Relaxed crystal structures

LaAu2Al2 (P4/nmm), relaxed in r2SCAN:
{"group": "P4/nmm", "origin": 2, "cell": {"a": 4.453, "c": 10.49}, "sites": [["La", "2c", 0.25, 0.25, 0.2494], ["Au", "2a", 0.75, 0.25, 0], ["Au", "2c", 0.25, 0.25, 0.6285], ["Al", "2b", 0.75, 0.25, 0.5], ["Al", "2c", 0.25, 0.25, 0.8711]]}

LaY2Al2 (Cmmm), relaxed in r2SCAN:
{"group": "Cmmm", "cell": {"a": 4.389, "b": 16.908, "c": 3.726}, "sites": [["La", "2a", 0, 0, 0], ["Al", "4i", 0, 0.2042, 0], ["Y", "4j", 0, 0.3589, 0.5]]}

LaSc3Al4 (P4/mmm), relaxed in r2SCAN:
{"group": "P4/mmm", "cell": {"a": 3.469, "c": 14.052}, "sites": [["La", "1a", 0, 0, 0], ["Al", "2h", 0.5, 0.5, 0.156], ["Sc", "2g", 0, 0, 0.2685], ["Al", "2h", 0.5, 0.5, 0.3846], ["Sc", "1b", 0, 0, 0.5]]}

LaPd3Al2 (P6/mmm), relaxed in r2SCAN:
{"group": "P6/mmm", "cell": {"a": 5.664, "c": 3.949}, "sites": [["La", "1a", 0, 0, 0], ["Al", "2c", "1/3", "2/3", 0], ["Pd", "3g", 0.5, 0, 0.5]]}

LaAu3Al2 (P6/mmm), relaxed in r2SCAN:
{"group": "P6/mmm", "cell": {"a": 5.861, "c": 4.043}, "sites": [["La", "1a", 0, 0, 0], ["Al", "2c", "1/3", "2/3", 0], ["Au", "3g", 0.5, 0, 0.5]]}

Li2LaAl (Fm-3m), relaxed in r2SCAN:
{"group": "Fm-3m", "cell": {"a": 6.998}, "sites": [["La", "4a", 0, 0, 0], ["Al", "4b", 0.5, 0.5, 0.5], ["Li", "8c", 0.25, 0.25, 0.25]]}

La2Sc4Al5 (I4/mmm), relaxed in r2SCAN:
{"group": "I4/mmm", "cell": {"a": 3.451, "c": 41.738}, "sites": [["La", "4e", 0, 0, 0.2939], ["Sc", "4e", 0, 0, 0.4609], ["Sc", "4e", 0, 0, 0.3826], ["Al", "2a", 0, 0, 0], ["Al", "4e", 0, 0, 0.0781], ["Al", "4e", 0, 0, 0.1566]]}

LaPd5Al2 (I4/mmm), relaxed in r2SCAN:
{"group": "I4/mmm", "cell": {"a": 4.184, "c": 15.095}, "sites": [["La", "2a", 0, 0, 0], ["Pd", "2b", 0, 0, 0.5], ["Pd", "8g", 0, 0.5, 0.1487], ["Al", "4e", 0, 0, 0.2535]]}
